Trigonal Y2ZnTiO6 from first principles

Y2ZnTiO6 was built from La2ZnPtO6 (R-3; itself a constructed crystal) by replacing Pt by Ti, then replacing La by Y.

Our DFT code relaxed the cell in r2SCAN, with our DFT code's soft PAW datasets, plane waves to 500 eV, Gaussian smearing of 0.02 eV. A copy was also relaxed with the hybrid HSE06 (our DFT code), PBEsol (our DFT code) and the machine-learned potential SevenNet-0.

Computing times, on virtual CPUs of a shared AMD EPYC server
Method | k-points | One run
r2SCAN (our DFT code) | 5×5×5 | 22 s on 1 CPU
PBEsol (our DFT code) | 5×5×5 | 17 s on 1 CPU
r2SCAN+D3(BJ)-ATM (our DFT code) | 5×5×5 | 14 s on 1 CPU
MS-B86bl (VASP) | 5×5×5 | not given
HSE06 (our DFT code) | 3×3×3 | 30 s on 1 CPU
B1WC (VASP) | 3×3×3 | not given
SevenNet-0 | n/a | under 1 s on 1 CPU
One run is the wall time to compute the 10-atom cell from scratch, at fixed geometry with those k-points, plus any analysis of its bands, orbitals and charges, which differs between methods. Semilocal runs correct the energies, forces and stresses of HSE06 (our DFT code) and B1WC (VASP) for a coarse k-mesh, and a single run's time leaves them out.

The HSE06 k-mesh is coarse, which can put its gap about 0.05 eV off.

The crystal is trigonal (R-3). Its primitive cell in extended XYZ format, in Å:
10
Lattice="2.7572 1.5919 4.394 -2.7572 1.5919 4.394 0 -3.1837 4.394" pbc="T T T"
O -1.007 -1.224 7.722
O 1.007 1.224 5.46
O 1.563 -0.26 7.722
O -1.563 0.26 5.46
O -0.557 1.484 7.722
O 0.557 -1.484 5.46
Zn 0 0 0
Y 0 0 3.478
Y 0 0 9.704
Ti 0 0 6.591

Y has 6 O at 2.21 to 2.54 Å; Ti has 6 O at 1.95 Å; Zn has 6 O at 2.08 Å.

At 0 K, r2SCAN finds it unstable, with imaginary vibration at the zone centre (down to 65i cm⁻¹), though PBEsol in the program VASP finds no imaginary vibration at the zone centre.

Property | r2SCAN | HSE06 | PBEsol | SevenNet-0
Band gap (eV) | 3.52 | 4.96 | 3.10 | n/a
Formation energy (eV/atom) | −3.228 | −3.084 | −3.015 | −2.956
Volume per atom (Å³) | 11.57 | 11.64 | 11.48 | 12.05
Bulk modulus (GPa) | n/a | 130 | 128 | 118
Harmonic-mean hole mass (m_e) | 1.04 | 1.03 | 1.01 | n/a
Mean electronic permittivity | 4.84 | n/a | 5.32 | n/a

In r2SCAN the gap is nearly direct; the valence edge is mainly O p; the conduction edge is mainly Ti d.